Relaxed structures: SrGa2S2Se2

In SrGa2S2Se2, every Ga atom was replaced by Al or In. Each began in the structure of SrGa2S2Se2, and the atoms and the lattice relaxed within its symmetry.

SrGa2S2Se2 (Cccm), relaxed in PBEsol (our DFT code):
{"group": "Cccm", "cell": {"a": 6.127, "b": 10.601, "c": 10.608}, "sites": [["Ga", "8l", 0.0059, 0.2646, 0.5], ["S", "8l", 0.2266, 0.0861, 0.5], ["Se", "8k", 0.25, 0.25, 0.173], ["Sr", "4a", 0, 0, 0.25]]}

SrGa2S2Se2 (Cccm), relaxed in SG4 (VASP):
{"group": "Cccm", "cell": {"a": 6.113, "b": 10.614, "c": 10.579}, "sites": [["Ga", "8l", 0.0063, 0.264, 0.5], ["S", "8l", 0.2274, 0.0862, 0.5], ["Se", "8k", 0.25, 0.25, 0.1737], ["Sr", "4a", 0, 0, 0.25]]}

SrAl2S2Se2 (Cccm), relaxed in SG4 (VASP):
{"group": "Cccm", "cell": {"a": 6.053, "b": 10.624, "c": 10.613}, "sites": [["Al", "8l", 0.0079, 0.2615, 0.5], ["S", "8l", 0.2302, 0.0877, 0.5], ["Se", "8k", 0.25, 0.25, 0.1717], ["Sr", "4a", 0, 0, 0.25]]}

SrIn2S2Se2 (Cccm), relaxed in PBEsol (our DFT code):
{"group": "Cccm", "cell": {"a": 6.624, "b": 10.6, "c": 10.699}, "sites": [["In", "8l", 0.0028, 0.2776, 0.5], ["S", "8l", 0.2118, 0.0752, 0.5], ["Se", "8k", 0.25, 0.25, 0.1842], ["Sr", "4a", 0, 0, 0.25]]}

SrIn2S2Se2 (Cccm), relaxed in SG4 (VASP):
{"group": "Cccm", "cell": {"a": 6.614, "b": 10.613, "c": 10.674}, "sites": [["In", "8l", 0.0033, 0.2764, 0.5], ["S", "8l", 0.213, 0.075, 0.5], ["Se", "8k", 0.25, 0.25, 0.1849], ["Sr", "4a", 0, 0, 0.25]]}

SrAl2S2Se2 (Cccm), held on the lattice of SrGa2S2Se2, relaxed in r2SCAN (our DFT code):
{"group": "Cccm", "cell": {"a": 6.169, "b": 10.741, "c": 10.812}, "sites": [["Al", "8l", 0.008, 0.2618, 0.5], ["S", "8l", 0.23, 0.0914, 0.5], ["Se", "8k", 0.25, 0.25, 0.1663], ["Sr", "4a", 0, 0, 0.25]]}

SrAl2S2Se2 (Cccm), held on the lattice of SrGa2S2Se2, relaxed in PBEsol (our DFT code):
{"group": "Cccm", "cell": {"a": 6.127, "b": 10.601, "c": 10.608}, "sites": [["Al", "8l", 0.0077, 0.2627, 0.5], ["S", "8l", 0.2286, 0.0881, 0.5], ["Se", "8k", 0.25, 0.25, 0.1708], ["Sr", "4a", 0, 0, 0.25]]}

SrAl2S2Se2 (Cccm), held on the lattice of SrGa2S2Se2, relaxed in SG4 (VASP):
{"group": "Cccm", "cell": {"a": 6.113, "b": 10.614, "c": 10.579}, "sites": [["Al", "8l", 0.0082, 0.2618, 0.5], ["S", "8l", 0.2298, 0.0881, 0.5], ["Se", "8k", 0.25, 0.25, 0.1715], ["Sr", "4a", 0, 0, 0.25]]}
